Relaxed surfaces of ScPtP (Pnma)

Miller indices refer to the conventional cell with roughly a = 6.5 Å, b = 4.0 Å, c = 7.4 Å. A slab's termination, or an adsorbate's site, needn't be the most stable one. Unless it was free, the lattice is the bulk crystal's, which may come from another functional.

A (210) slab (20 P, 20 Pt and 20 Sc atoms), relaxed in r2SCAN:
60
Lattice="7.4113 0 0 0 10.1594 0 0 0 26.1461" pbc="T T F"
P 4.674 0.396 7.377
P 6.443 5.476 7.377
Sc 5.985 2.838 7.584
Sc 5.132 7.917 7.584
Pt 6.964 0.038 8.202
P 0.94 1.941 8.184
Pt 4.153 5.118 8.202
P 2.765 7.021 8.184
Pt 3.26 2.209 8.313
Pt 0.446 7.288 8.313
Sc 1.364 4.567 8.462
Sc 2.342 9.646 8.462
P 4.651 3.298 9.924
P 6.466 8.378 9.924
Sc 5.065 0.595 10.114
Sc 6.052 5.674 10.114
Pt 7.036 2.795 10.2
Pt 4.081 7.875 10.2
Pt 0.488 0.052 10.882
Pt 3.217 5.131 10.882
Sc 2.33 2.289 10.977
Sc 1.375 7.369 10.977
P 0.908 4.67 11.117
P 2.798 9.75 11.117
P 6.493 1.065 12.517
P 4.624 6.144 12.517
Sc 5.074 3.444 12.556
Sc 6.043 8.523 12.556
Pt 4.15 0.618 12.849
Pt 6.967 5.698 12.849
Pt 0.444 2.959 13.298
Pt 3.261 8.039 13.298
Sc 1.369 0.134 13.59
P 2.787 2.513 13.629
Sc 2.337 5.214 13.59
P 0.919 7.593 13.629
P 6.503 3.987 15.029
P 4.614 9.067 15.029
Sc 6.036 1.288 15.169
Sc 5.081 6.368 15.169
Pt 4.194 3.526 15.264
Pt 6.923 8.606 15.264
Pt 3.33 0.782 15.946
Pt 0.375 5.862 15.946
Sc 1.359 2.983 16.032
Sc 2.346 8.062 16.032
P 0.945 0.279 16.223
P 2.761 5.359 16.223
Sc 6.048 4.091 17.684
Sc 5.069 9.17 17.684
Pt 6.966 1.369 17.833
Pt 4.151 6.449 17.833
Pt 3.259 3.539 17.944
Pt 0.447 8.619 17.944
P 4.646 1.636 17.962
P 6.471 6.716 17.962
Sc 2.28 0.74 18.562
Sc 1.426 5.819 18.562
P 0.968 3.181 18.769
P 2.738 8.261 18.769
